Relaxed structures from a DFT study of gaseous SnH3(SiMe3); name: trihydrido(trimethylsilyl)tin

They can include metastable forms and fragments. An ion may have rearranged or come apart. Learned potentials proposed many of the starting structures.

The neutral form of SnH3(SiMe3) (3 C, 12 H, 1 Si and 1 Sn atoms, singlet), relaxed in ωB97X-D3(BJ):
17
pbc="F F F"
Sn 0.2 -2.225 -0.654
H -1.304 -2.91 -1.096
H 0.836 -3.212 0.591
H 1.236 -2.415 -2.002
C -1.188 0.305 1.52
Si -0.018 0.201 0.059
C 1.672 0.849 0.546
C -0.697 1.201 -1.374
H -0.813 -0.281 2.374
H -2.187 -0.078 1.259
H -1.301 1.351 1.851
H 2.38 0.792 -0.297
H 2.095 0.272 1.383
H 1.605 1.904 0.861
H -0.802 2.262 -1.089
H -1.688 0.833 -1.684
H -0.028 1.15 -2.249

The cation of SnH3(SiMe3) (3 C, 12 H, 1 Si and 1 Sn atoms, charge +1, doublet), relaxed in ωB97X-D3(BJ):
17
pbc="F F F"
Sn 2.276 0.663 0.101
H 2.111 2.329 -0.122
H 2.904 -0.224 -1.191
H 2.67 0.135 1.656
C -0.23 -1.942 0.228
Si -0.423 -0.123 -0.019
C -1.096 0.853 1.395
C -0.844 0.456 -1.72
H -1.242 -2.389 0.202
H 0.214 -2.187 1.204
H 0.359 -2.412 -0.573
H -0.639 0.569 2.354
H -0.989 1.937 1.243
H -2.178 0.633 1.465
H -0.741 1.546 -1.828
H -0.247 -0.049 -2.493
H -1.905 0.203 -1.902

The anion of SnH3(SiMe3) (3 C, 12 H, 1 Si and 1 Sn atoms, charge -1, doublet), relaxed in ωB97X-D3(BJ):
17
pbc="F F F"
Sn 0.533 -2.278 -1.075
H -1.121 -2.869 -1.185
H 1.069 -3.099 0.385
H 1.241 -3.547 -2.25
C -1.131 0.422 1.647
Si -0.056 0.104 0.093
C 1.597 0.953 0.506
C -0.851 1.206 -1.24
H -0.715 -0.101 2.525
H -2.158 0.048 1.496
H -1.19 1.502 1.887
H 2.265 0.944 -0.371
H 2.116 0.423 1.323
H 1.447 2.003 0.82
H -0.955 2.251 -0.893
H -1.853 0.833 -1.51
H -0.239 1.204 -2.158

The neutral form of SnH2(SiMe3) (3 C, 11 H, 1 Si and 1 Sn atoms, doublet), relaxed in ωB97X-D3(BJ):
16
pbc="F F F"
Sn -2.093 -1.385 -0.003
H -3.52 -0.426 -0.058
H -2.19 -2.437 -1.359
C 1.498 -1.204 0.157
Si 0.05 -0.018 0.079
C 0.189 1.06 -1.45
C 0.001 1.055 1.614
H 2.449 -0.648 0.19
H 1.521 -1.863 -0.725
H 1.443 -1.84 1.054
H 1.119 1.653 -1.415
H 0.208 0.45 -2.367
H -0.658 1.759 -1.524
H -0.068 0.442 2.526
H 0.915 1.668 1.683
H -0.864 1.736 1.596

The cation of SnH2(SiMe3) (3 C, 11 H, 1 Si and 1 Sn atoms, charge +1, singlet), relaxed in ωB97X-D3(BJ):
16
pbc="F F F"
Sn 2.136 -0.989 -0.359
H 3.563 -0.689 0.518
H 2.537 -2.076 -1.607
C -0.17 1.506 -1.13
Si -0.197 0.074 0.052
C -0.194 0.556 1.841
C -1.403 -1.261 -0.396
H -1.136 2.034 -1.04
H 0.621 2.235 -0.897
H -0.071 1.188 -2.179
H -1.154 1.05 2.07
H -0.104 -0.314 2.508
H 0.61 1.269 2.077
H -1.323 -2.138 0.264
H -2.424 -0.857 -0.282
H -1.291 -1.589 -1.441

The anion of SnH2(SiMe3) (3 C, 11 H, 1 Si and 1 Sn atoms, charge -1, singlet), relaxed in ωB97X-D3(BJ):
16
pbc="F F F"
Sn -1.178 -2.379 -0.753
H -2.35 -2.202 0.585
H -2.2 -1.491 -1.92
C -1.077 1.306 0.307
Si 0.023 -0.202 -0.057
C 1.254 0.407 -1.376
C 1.076 -0.422 1.515
H -0.481 2.191 0.598
H -1.782 1.074 1.122
H -1.676 1.563 -0.582
H 2.008 -0.369 -1.592
H 1.783 1.322 -1.051
H 0.73 0.63 -2.321
H 1.825 -1.219 1.372
H 1.608 0.508 1.785
H 0.44 -0.715 2.367
